Relaxed structures from a DFT study of these cases:
- an O vacancy with 2 N in place of 2 O beside it near the interface of amorphous Al2O3 on amorphous InGa3Zn2O8
- an O vacancy near the interface of amorphous Al2O3 on amorphous InGa3Zn2O8

They can include metastable forms and reference structures, such as a clean host or a free molecule. Learned potentials proposed many of the starting structures, and made any amorphous part.

A periodic cell (Al52Ga30In10N2O155Zn20), relaxed in r2SCAN:
269
Lattice="11 0 0 0 11 0 0 0 25.3497" pbc="T T T"
O 7.892 9.383 0.22
Ga 8.367 3.924 0.271
O 0.296 9.908 0.296
In 2.506 3.896 0.465
Zn 7.613 0.342 0.743
Zn 3.623 0.672 0.707
O 5.606 7.176 0.697
Ga 9.597 9.083 0.949
Ga 5.542 5.224 0.965
Ga 3.431 7.333 1.009
O 5.806 3.187 1.219
O 3.686 5.463 1.16
O 8.948 5.478 1.184
O 1.519 7.73 1.195
In 10.988 6.195 1.283
O 3.005 2.284 1.685
O 8.955 2.831 1.65
Zn 10.896 2.852 1.749
O 3.291 10.098 1.734
O 0.362 0.979 1.796
Zn 1.443 9.694 1.931
O 8.993 10.553 2.139
O 6.27 0.331 2.158
O 0.794 4.447 2.313
O 9.863 7.79 2.341
Ga 6.026 2.067 2.625
O 6.015 5.5 2.789
Zn 8.309 6.378 2.838
O 3.935 7.816 2.762
O 7.253 7.996 3.052
Ga 10.29 0.351 3.197
Zn 8.647 3.652 3.341
Ga 5.623 7.28 3.302
Ga 2.812 2.003 3.464
Ga 3.846 9.86 3.458
In 7.284 10.003 3.466
O 0.376 9.806 3.623
O 0.977 6.723 3.797
O 4.64 2.52 3.866
Zn 4.793 4.552 3.899
O 7.262 2.387 3.957
Ga 10.711 8.042 3.981
O 2.837 0.335 4.129
Ga 1.261 4.832 4.061
O 9.994 1.848 4.279
Zn 2.811 7.134 4.325
O 8.677 5.21 4.379
O 5.422 9.787 4.388
O 1.736 2.957 4.556
O 3.116 5.205 4.657
O 8.672 10.642 4.919
O 2.97 8.91 5.024
O 5.151 7.23 5.116
Ga 8.308 1.473 5.236
Zn 1.612 10.318 5.158
Ga 5.488 2.433 5.571
O 5.907 4.24 5.608
O 9.973 7.904 5.616
Zn 10.659 2.968 5.823
O 0.498 4.737 5.787
Ga 4.657 8.857 5.97
O 6.647 1.134 6.145
In 7.8 4.956 6.347
Zn 4.801 5.85 6.335
O 8.758 2.821 6.498
In 2.424 3.858 6.475
O 4.023 2.429 6.716
Zn 10.669 6.284 6.723
In 9.058 9.469 6.684
O 0.538 10.255 6.7
O 4.506 10.455 6.977
O 6.996 9.133 7.12
O 0.917 2.528 7.385
O 1.356 7.02 7.406
Ga 6.283 10.797 7.415
O 6.28 6.047 7.586
Zn 1.401 0.642 7.7
O 3.637 5.069 7.688
O 9.221 5.539 7.682
O 4.206 8.047 7.744
Ga 0.819 8.696 7.776
O 8.773 0.196 8.008
O 10.056 8.588 8.347
Ga 4.374 1.885 8.431
In 7.972 2.21 8.448
Zn 2.889 6.721 8.626
Ga 3.811 9.77 8.641
O 6.052 1.152 8.713
O 3.055 0.699 8.811
O 6.957 3.953 8.849
Ga 5.31 4.806 8.822
In 6.175 7.812 8.757
O 1.999 9.409 8.946
Ga 0.241 2.814 9.114
O 0.222 0.942 9.519
Zn 8.413 5.266 9.503
O 9.547 3.252 9.556
O 5.462 9.693 9.591
Ga 9.563 0.044 9.696
O 4.382 3.267 9.655
O 7.818 7.225 9.827
O 1.494 3.938 9.856
O 4.779 6.275 9.861
Ga 9.458 7.968 10.002
Zn 1.808 0.033 10.271
O 8.152 1.034 10.467
Zn 6.254 0.229 10.57
O 2.209 6.868 10.635
O 10.142 6.387 10.735
O 10.068 9.613 10.733
Ga 2.976 3.263 10.806
O 2.971 9.873 11.25
In 0.829 5.331 11.285
O 2.354 1.67 11.463
In 8.998 2.69 11.623
Ga 4.175 6.34 11.599
O 8.006 4.582 11.661
Ga 2.132 8.378 11.759
O 3.212 4.666 12.035
O 5.268 1.025 12.056
O 10.872 3.394 12.255
Zn 9.123 6.37 12.42
Zn 3.627 0.189 12.493
O 5.835 6.543 12.454
O 8.628 8.349 12.506
O 10.315 0.727 12.567
Ga 9.988 9.635 12.654
Ga 1.008 1.458 12.77
Al 6.857 5.157 12.892
O 3.419 7.546 12.851
O 0.598 8.423 12.852
O 7.938 1.825 13.259
Ga 6.138 2.015 13.317
O 5.767 3.815 13.362
O 0.315 5.614 13.353
O 1.974 0.003 13.539
Ga 6.987 7.975 13.525
Zn 3.895 4.178 13.781
O 6.563 9.77 13.842
O 1.586 2.695 13.99
Al 0.22 3.855 14.007
N 7.911 6.211 14.009
Al 0.631 7.17 14.123
Ga 9.2 1.008 14.358
O 9.752 10.192 14.445
Al 3.721 7.571 14.588
O 10.025 2.636 14.955
O 5.595 1.443 15.053
O 3.963 5.761 15.059
O 3.411 9.281 15.15
O 2.006 7.029 15.153
O 5.658 7.565 15.179
Al 2.058 10.482 15.19
Al 6.462 10.814 15.219
O 10.38 7.46 15.265
O 3.459 3.406 15.535
Al 8.815 6.658 15.501
Al 1.867 2.658 15.797
N 0.779 4.277 15.85
Al 10.005 9.123 15.846
O 8.026 0.447 15.86
Al 2.287 5.399 15.859
O 2.298 0.974 16.103
O 8.35 8.348 16.079
O 0.697 9.751 16.108
Al 4.936 2.731 16.187
Al 5.3 6.08 16.211
Al 9.946 3.694 16.439
O 5.8 4.295 16.512
O 8.978 5.21 16.524
O 5.77 9.843 16.534
Al 6.72 8.314 16.714
Al 4.147 9.254 16.768
O 8.167 2.92 16.993
Al 7.423 4.52 17.239
O 6.794 6.458 17.189
O 4.23 7.5 17.191
Al 8.048 1.246 17.449
O 2.634 5.372 17.599
O 2.988 10.15 17.645
O 4.452 1.951 17.662
O 1.668 2.591 17.823
Al 1.208 9.632 17.828
Al 2.807 1.006 17.944
O 10.393 3.469 18.215
O 1.511 7.951 18.25
O 10.349 9.136 18.248
Al 1.273 4.365 18.314
Al 2.942 6.975 18.282
O 6.67 0.635 18.359
O 9.525 0.833 18.395
O 6.998 8.596 18.465
O 1.054 0.249 18.634
Al 0.074 1.836 18.628
O 0.155 5.732 18.562
Al 7.372 6.885 18.934
O 7.685 4.819 18.996
Al 10.852 7.455 18.994
Al 9.55 5.071 19.108
Al 5.273 1.569 19.223
O 9.105 6.879 19.15
Al 6.505 10.088 19.405
Al 9.581 10.298 19.376
O 3.535 0.934 19.673
O 4.854 9.35 19.673
O 3.558 6.802 19.88
O 6.109 2.93 20.137
O 1.95 4.309 20.095
O 6.064 6.435 20.056
O 0.583 1.925 20.32
O 8.086 10.143 20.254
Al 1.118 0.164 20.527
Al 6.241 4.708 20.54
O 5.829 0.478 20.643
O 2.219 9.745 20.603
O 0.35 7.451 20.704
Al 5.042 7.838 20.683
Al 3.907 10.471 20.703
O 9.922 4.667 20.763
O 10.551 10.38 20.815
Al 3.041 5.497 20.909
Al 1.425 3.07 21.289
O 4.478 4.583 21.395
Al 6.687 1.825 21.508
Al 0.193 5.822 21.637
Al 1.86 8.163 21.582
O 6.418 8.564 21.6
O 3.726 8.259 21.916
Al 7.739 9.59 21.91
O 8.362 2.36 22.005
O 7.289 4.903 22.033
O 1.945 6.27 22.04
Al 8.957 4.217 22.208
O 1.145 0.407 22.311
O 2.806 2.457 22.263
O 0.571 4.019 22.465
O 4.036 10.95 22.502
Al 10.742 10.202 22.633
Al 4.242 3.4 22.698
O 9.219 9.07 22.738
O 9.875 6.049 22.803
O 7.214 0.112 22.866
O 5.736 2.476 22.862
Al 2.61 0.84 23.084
O 0.928 8.843 23.058
O 5.088 6.39 23.373
Al 8.549 1.365 23.493
Al 6.664 5.781 23.46
Al 4.311 7.915 23.517
Al 9.334 7.49 23.581
Al 5.488 10.813 23.555
O 10.055 0.493 23.897
O 9.337 3.78 23.98
Al 0.102 3.979 24.129
O 7.664 7.121 24.06
O 5.49 9.147 24.152
O 4.115 3.498 24.45
O 2.974 8.023 24.65
O 2.176 0.576 24.731
Al 5.777 2.605 24.793
O 6.702 4.584 24.831
Al 1.143 8.398 24.806
O 5.176 0.882 24.909
O 7.6 1.92 24.887
O 0.978 5.191 25.03
O 10.355 7.715 25.01
O 0.564 2.606 25.131
Al 6.676 8.208 25.098
Al 0.471 0.762 25.279

A periodic cell (Al52Ga30In10N2O155Zn20, charge +1, net moment 1 μB), relaxed in r2SCAN:
269
Lattice="11 0 0 0 11 0 0 0 25.3497" pbc="T T T"
Ga 8.373 3.911 0.247
O 7.898 9.393 0.221
O 0.306 9.917 0.295
In 2.524 3.908 0.454
Zn 7.62 0.354 0.73
Zn 3.639 0.673 0.705
O 5.606 7.186 0.678
Ga 9.609 9.097 0.937
Ga 5.554 5.235 0.96
Ga 3.452 7.343 1.011
O 5.824 3.203 1.212
O 3.699 5.47 1.167
O 8.965 5.469 1.151
O 1.534 7.737 1.2
In 0.001 6.201 1.263
O 8.985 2.818 1.621
O 3.02 2.291 1.671
Zn 10.925 2.866 1.726
O 3.311 10.09 1.724
O 0.384 0.991 1.8
Zn 1.458 9.708 1.923
O 9.008 10.567 2.132
O 6.283 0.347 2.154
O 0.81 4.461 2.304
O 9.874 7.797 2.326
Ga 6.041 2.084 2.617
O 6.027 5.511 2.788
Zn 8.312 6.392 2.769
O 3.954 7.814 2.776
O 7.267 8.001 3.044
Ga 10.299 0.372 3.192
Zn 8.682 3.649 3.298
Ga 5.642 7.285 3.328
Ga 2.822 2.004 3.447
Ga 3.87 9.855 3.446
In 7.301 10.011 3.444
O 0.387 9.82 3.614
O 0.976 6.727 3.822
O 7.278 2.421 3.944
O 4.647 2.532 3.851
Zn 4.786 4.564 3.88
Ga 10.719 8.058 3.96
O 2.873 0.337 4.119
Ga 1.278 4.829 4.051
O 9.992 1.866 4.288
O 8.717 5.226 4.309
Zn 2.81 7.143 4.322
O 5.446 9.773 4.376
O 1.754 2.959 4.548
O 3.124 5.218 4.665
O 8.677 10.664 4.907
O 2.995 8.91 5.033
O 5.209 7.221 5.149
Zn 1.637 10.324 5.13
Ga 8.298 1.496 5.232
Ga 5.476 2.431 5.554
O 5.901 4.24 5.599
O 10.002 7.939 5.612
Zn 10.654 2.965 5.825
O 0.508 4.724 5.778
Ga 4.691 8.861 5.96
O 6.638 1.132 6.114
In 7.806 4.981 6.213
Zn 4.805 5.841 6.359
O 8.727 2.854 6.512
In 2.425 3.862 6.478
Zn 10.704 6.299 6.636
O 4.015 2.428 6.705
In 9.066 9.499 6.656
O 0.561 10.27 6.673
O 4.545 10.451 6.981
O 7.015 9.124 7.121
O 0.902 2.512 7.38
O 1.344 7.024 7.416
Ga 6.33 10.81 7.414
O 9.202 5.604 7.554
O 6.303 5.969 7.623
Zn 1.428 0.645 7.67
O 3.64 5.064 7.707
O 4.227 8.031 7.739
Ga 0.848 8.717 7.736
O 8.711 0.213 7.996
Ga 4.369 1.883 8.415
O 10.094 8.733 8.376
In 7.963 2.266 8.484
Zn 2.887 6.713 8.623
Ga 3.836 9.764 8.625
O 6.058 1.18 8.697
In 6.174 7.804 8.733
O 3.054 0.697 8.804
Ga 5.337 4.799 8.881
O 2.028 9.393 8.931
Ga 0.244 2.771 9.117
O 6.99 3.975 9.154
Zn 8.455 5.32 9.325
O 0.188 0.888 9.524
O 9.569 3.277 9.58
O 5.472 9.695 9.595
Ga 9.516 0.008 9.679
O 4.39 3.255 9.654
O 1.516 3.904 9.812
O 7.817 7.218 9.807
O 4.774 6.287 9.883
Ga 9.471 7.928 9.909
Zn 1.807 0.016 10.25
O 8.147 1.052 10.459
Zn 6.248 0.251 10.555
O 10.14 6.325 10.582
O 2.169 6.843 10.642
Ga 2.976 3.246 10.79
O 9.835 9.567 10.819
In 0.817 5.29 11.245
O 2.92 9.848 11.268
O 2.361 1.652 11.451
Ga 4.184 6.316 11.614
In 9.069 2.642 11.65
Ga 2.113 8.338 11.768
O 8.151 4.579 12.044
O 3.194 4.659 12.03
O 5.244 0.998 12.056
O 10.959 3.444 12.198
Zn 9.168 6.206 12.327
Zn 3.602 0.164 12.487
O 5.859 6.504 12.485
O 10.294 0.887 12.586
O 8.637 8.023 12.695
Ga 9.911 9.412 12.677
Ga 1.03 1.475 12.77
O 3.441 7.539 12.837
O 0.559 8.356 12.854
Al 6.802 5.106 13.032
O 7.897 1.808 13.241
Ga 6.106 1.986 13.316
O 0.058 5.635 13.335
O 5.695 3.78 13.391
O 1.947 0.001 13.544
Ga 6.882 7.939 13.585
Zn 3.805 4.129 13.786
O 6.606 9.761 13.822
O 1.607 2.728 13.981
Al 0.197 3.857 13.99
Al 0.517 7.124 14.154
Ga 9.208 1.016 14.296
N 7.691 6.2 14.302
O 9.721 10.156 14.348
Al 3.656 7.545 14.583
O 10 2.669 14.917
O 5.603 1.431 15.067
O 3.955 5.763 15.071
O 1.949 6.966 15.091
O 5.634 7.574 15.169
O 3.355 9.245 15.155
Al 2.03 10.486 15.199
Al 6.489 10.809 15.21
O 10.3 7.46 15.324
O 3.453 3.414 15.566
Al 8.74 6.705 15.741
O 8.071 0.419 15.842
Al 1.857 2.665 15.805
N 0.767 4.281 15.821
Al 9.963 9.168 15.822
Al 2.283 5.375 15.869
O 2.282 0.981 16.098
O 8.322 8.444 16.142
O 0.641 9.785 16.105
Al 4.939 2.73 16.198
Al 5.295 6.091 16.226
Al 9.962 3.688 16.437
O 5.8 4.309 16.536
O 5.743 9.852 16.509
O 8.998 5.192 16.621
Al 6.695 8.36 16.774
Al 4.124 9.255 16.761
O 8.159 2.89 16.98
O 6.851 6.495 17.142
O 4.249 7.498 17.197
Al 7.425 4.47 17.27
Al 8.052 1.216 17.446
O 2.64 5.373 17.602
O 2.961 10.154 17.623
O 4.45 1.944 17.664
O 1.67 2.606 17.818
Al 1.181 9.639 17.834
Al 2.8 1.008 17.95
O 10.391 3.463 18.212
O 1.515 7.95 18.215
Al 2.945 6.977 18.287
O 10.366 9.143 18.291
O 6.67 0.611 18.353
O 9.529 0.83 18.394
Al 1.301 4.365 18.358
O 6.974 8.591 18.508
O 1.055 0.263 18.633
Al 0.071 1.839 18.634
O 0.179 5.728 18.573
O 7.671 4.825 19.006
Al 7.375 6.879 18.951
Al 10.865 7.455 18.994
Al 9.56 5.068 19.082
O 9.114 6.876 19.098
Al 5.274 1.557 19.224
Al 9.588 10.309 19.396
Al 6.497 10.085 19.46
O 3.531 0.928 19.674
O 4.828 9.356 19.66
O 3.555 6.806 19.883
O 6.109 2.925 20.13
O 1.974 4.307 20.108
O 6.054 6.433 20.05
O 0.589 1.938 20.319
O 8.097 10.162 20.265
Al 1.12 0.177 20.534
Al 6.235 4.704 20.544
O 5.833 0.477 20.644
O 2.202 9.744 20.595
O 9.921 4.684 20.747
O 0.348 7.455 20.703
Al 5.037 7.847 20.675
Al 3.888 10.46 20.708
O 10.553 10.405 20.832
Al 3.051 5.506 20.926
Al 1.438 3.069 21.298
O 4.486 4.585 21.396
Al 6.698 1.824 21.504
Al 0.194 5.826 21.635
Al 1.856 8.171 21.585
O 6.425 8.603 21.55
O 3.727 8.281 21.909
Al 7.753 9.606 21.919
O 8.371 2.368 21.987
O 7.294 4.909 22.025
O 1.946 6.283 22.043
Al 8.961 4.222 22.192
O 1.156 0.422 22.315
O 2.815 2.464 22.272
O 0.574 4.03 22.453
O 4.04 10.956 22.499
Al 10.75 10.216 22.643
Al 4.254 3.401 22.696
O 9.229 9.077 22.744
O 9.877 6.047 22.803
O 7.226 0.13 22.863
O 5.746 2.476 22.856
Al 2.62 0.847 23.091
O 0.935 8.855 23.06
O 5.099 6.413 23.337
Al 8.569 1.395 23.487
Al 6.671 5.793 23.45
Al 4.316 7.931 23.511
Al 5.498 10.831 23.546
Al 9.344 7.494 23.579
O 10.064 0.506 23.901
O 9.348 3.76 23.959
O 7.669 7.135 24.049
Al 0.11 3.983 24.119
O 5.505 9.16 24.132
O 4.132 3.512 24.446
O 2.188 0.574 24.736
O 2.986 8.031 24.65
Al 5.786 2.616 24.787
O 6.71 4.597 24.82
Al 1.157 8.406 24.806
O 5.189 0.892 24.907
O 7.607 1.939 24.88
O 0.991 5.195 25.017
O 10.368 7.722 25.006
O 0.584 2.612 25.119
Al 6.682 8.221 25.088
Al 0.483 0.769 25.277

A periodic cell (Al52Ga30In10N2O155Zn20, charge +1, net moment 1 μB), relaxed in r2SCAN:
269
Lattice="11 0 0 0 11 0 0 0 25.3497" pbc="T T T"
O 7.872 9.388 0.235
Ga 8.367 3.914 0.259
O 0.292 9.914 0.294
In 2.52 3.906 0.45
Zn 7.572 0.34 0.74
Zn 3.62 0.683 0.703
O 5.61 7.193 0.734
Ga 9.59 9.099 0.941
Ga 5.547 5.236 0.975
Ga 3.442 7.341 1.013
O 5.807 3.199 1.222
O 3.69 5.469 1.177
O 8.947 5.468 1.19
O 1.52 7.732 1.209
In 10.983 6.201 1.282
O 8.968 2.826 1.642
O 3.002 2.297 1.688
Zn 10.915 2.872 1.714
O 3.298 10.102 1.731
O 0.366 0.995 1.776
Zn 1.448 9.705 1.911
O 8.978 10.562 2.148
O 6.267 0.362 2.196
O 0.778 4.462 2.342
O 9.854 7.804 2.34
Ga 6.031 2.105 2.639
O 6.007 5.512 2.814
Zn 8.297 6.409 2.802
O 3.924 7.819 2.789
O 7.247 8.002 3.117
Ga 10.287 0.384 3.161
Zn 8.674 3.698 3.298
Ga 5.612 7.289 3.342
Ga 2.814 2.021 3.465
Ga 3.846 9.866 3.454
In 7.275 10.016 3.478
O 0.368 9.834 3.597
O 4.636 2.557 3.877
Zn 4.756 4.59 3.906
O 0.93 6.721 3.872
O 7.261 2.471 3.97
Ga 10.696 8.082 3.97
O 2.862 0.352 4.131
Ga 1.248 4.819 4.089
O 9.999 1.858 4.28
Zn 2.776 7.144 4.324
O 8.707 5.248 4.351
O 5.407 9.777 4.409
O 1.739 2.947 4.59
O 3.091 5.215 4.694
O 8.633 10.692 4.941
O 2.928 8.922 5.034
Zn 1.587 10.365 5.114
Ga 8.306 1.534 5.218
O 5.131 7.228 5.167
Ga 5.483 2.475 5.572
O 5.882 4.286 5.635
O 10.003 8 5.638
Zn 10.711 2.898 5.841
O 0.503 4.698 5.834
Ga 4.594 8.857 5.973
O 6.649 1.181 6.147
In 7.786 4.989 6.26
Zn 4.773 5.867 6.412
O 8.773 2.86 6.516
In 2.435 3.869 6.521
Zn 10.703 6.321 6.579
O 0.501 10.317 6.649
O 4.039 2.452 6.745
In 9.078 9.572 6.69
O 4.495 10.454 6.985
O 7.038 9.172 7.184
O 0.952 2.453 7.437
O 1.322 7.056 7.396
Ga 6.27 10.82 7.37
O 9.169 5.754 7.542
Zn 1.512 0.57 7.713
O 6.277 6.044 7.66
Ga 0.827 8.745 7.69
O 3.616 5.098 7.772
O 4.164 8.05 7.787
O 8.803 0.233 8.111
O 10.104 8.822 8.426
Ga 4.419 1.927 8.459
In 7.999 2.193 8.462
O 6.088 1.153 8.713
Zn 2.826 6.727 8.67
Ga 3.816 9.795 8.664
In 6.132 7.845 8.761
O 1.974 9.571 8.819
O 3.114 0.752 8.882
O 7.07 3.979 8.944
Ga 5.39 4.84 8.928
Ga 0.319 2.708 9.171
Zn 8.727 5.07 9.268
O 9.617 3.219 9.573
O 5.428 9.694 9.628
O 0.187 0.882 9.713
O 4.45 3.301 9.677
Ga 9.54 10.953 9.816
O 1.483 3.925 9.918
Ga 9.479 7.93 9.87
O 4.871 6.298 10.002
O 7.722 7.513 10.016
Zn 1.844 0.038 10.313
Zn 6.287 0.199 10.534
O 9.914 6.244 10.463
O 1.978 6.955 10.517
O 8.169 1.01 10.606
Ga 3.021 3.332 10.821
O 9.809 9.482 10.973
In 0.663 5.437 11.183
O 2.936 9.788 11.243
O 2.376 1.708 11.467
In 9.122 2.638 11.674
Zn 7.897 6.399 11.653
Ga 4.466 6.303 11.796
Ga 2.176 8.26 11.811
O 7.949 4.453 11.852
O 5.273 0.903 12.031
O 3.421 4.701 12.007
O 10.749 3.763 12.341
Zn 3.629 0.082 12.477
O 6.118 6.791 12.507
O 10.276 1.121 12.79
Ga 1.086 1.465 12.819
Ga 9.873 9.11 12.816
O 3.517 7.504 12.912
O 0.642 8.363 12.949
O 8.514 7.842 12.994
O 0.958 5.743 13.253
Ga 6.087 1.76 13.379
O 5.612 3.553 13.443
Al 7.272 4.132 13.411
Ga 6.748 8.251 13.537
O 1.96 10.994 13.521
O 7.916 2.33 13.575
Zn 3.76 4.028 13.768
O 6.599 10.051 13.787
O 1.718 2.808 13.883
Al 0.553 4.155 13.872
Al 0.796 7.143 14.261
O 9.738 10.06 14.392
Ga 9.427 0.958 14.535
N 7.509 5.542 14.597
Al 3.78 7.535 14.745
O 4.165 5.715 14.976
O 5.53 1.35 15.13
O 5.771 7.621 15.08
O 3.451 9.327 15.101
O 10.371 7.357 15.232
Al 2.067 10.48 15.185
O 2.14 6.967 15.333
Al 6.505 10.839 15.337
Al 8.797 6.582 15.539
O 10.514 2.072 15.592
O 3.316 3.479 15.648
Al 5.844 5.788 15.602
N 0.739 4.342 15.732
Al 1.615 2.601 15.778
O 8.104 0.408 15.877
Al 2.492 5.247 15.894
Al 9.99 9.038 15.897
O 2.311 0.997 16.044
O 8.296 8.258 16.042
O 0.703 9.697 16.057
Al 4.84 2.705 16.179
O 5.925 4.103 16.393
Al 10.047 3.619 16.486
O 5.804 9.803 16.539
O 9.045 5.147 16.568
Al 6.629 8.198 16.746
Al 4.137 9.353 16.761
O 8.267 2.872 16.96
O 6.776 6.356 17.122
O 4.201 7.659 17.103
Al 7.466 4.421 17.262
Al 8.092 1.228 17.473
O 2.662 5.349 17.639
O 2.954 10.219 17.611
O 4.417 1.95 17.674
O 1.624 2.603 17.793
Al 1.204 9.636 17.798
Al 2.776 1.045 17.931
O 10.309 9.126 18.149
Al 2.992 7.01 18.197
O 6.667 0.621 18.322
O 10.411 3.488 18.276
O 1.515 7.969 18.255
Al 1.336 4.368 18.408
O 9.51 0.825 18.462
O 6.975 8.515 18.464
O 1.025 0.244 18.615
Al 0.051 1.83 18.629
O 0.208 5.721 18.608
Al 7.37 6.799 18.902
O 7.702 4.784 18.994
Al 10.87 7.439 18.977
Al 9.583 5.051 19.1
O 9.117 6.849 19.077
Al 5.26 1.559 19.219
Al 6.503 10.053 19.376
Al 9.582 10.264 19.364
O 4.844 9.354 19.644
O 3.514 0.938 19.675
O 3.578 6.804 19.824
O 6.096 2.92 20.137
O 2.003 4.27 20.12
O 6.076 6.407 20.057
O 8.081 10.097 20.227
O 0.599 1.919 20.315
Al 1.119 0.159 20.515
O 5.831 0.465 20.619
Al 6.218 4.693 20.565
Al 5.037 7.828 20.641
O 2.223 9.745 20.598
O 0.312 7.479 20.701
Al 3.908 10.47 20.69
O 9.912 4.686 20.775
O 10.559 10.35 20.795
Al 3.059 5.518 20.883
Al 1.435 3.053 21.308
O 4.48 4.596 21.414
Al 6.682 1.809 21.504
Al 0.176 5.839 21.631
Al 1.849 8.167 21.562
O 6.394 8.559 21.59
O 3.722 8.232 21.894
Al 7.725 9.575 21.895
O 8.356 2.354 22
O 7.282 4.894 22.046
O 1.934 6.28 21.994
Al 8.947 4.205 22.206
O 1.135 0.4 22.305
O 2.81 2.443 22.281
O 0.58 4.025 22.461
O 4.038 10.938 22.496
Al 10.737 10.19 22.62
Al 4.24 3.395 22.7
O 9.207 9.07 22.734
O 7.208 0.11 22.849
O 9.887 6.051 22.827
O 5.732 2.465 22.861
Al 2.606 0.821 23.077
O 0.924 8.837 23.056
O 5.083 6.39 23.424
Al 8.545 1.359 23.488
Al 6.662 5.784 23.467
Al 4.303 7.916 23.502
Al 9.331 7.494 23.584
Al 5.486 10.811 23.551
O 10.052 0.49 23.891
O 9.339 3.774 23.975
Al 0.102 3.994 24.119
O 7.661 7.126 24.067
O 5.481 9.146 24.149
O 4.124 3.499 24.454
O 2.177 0.568 24.728
O 2.972 8.025 24.652
Al 5.779 2.606 24.792
O 6.707 4.589 24.84
Al 1.142 8.398 24.804
O 5.189 0.875 24.92
O 7.599 1.921 24.886
O 0.979 5.194 25.04
O 10.348 7.723 25.019
O 0.575 2.614 25.114
Al 6.662 8.209 25.096
Al 0.467 0.767 25.256
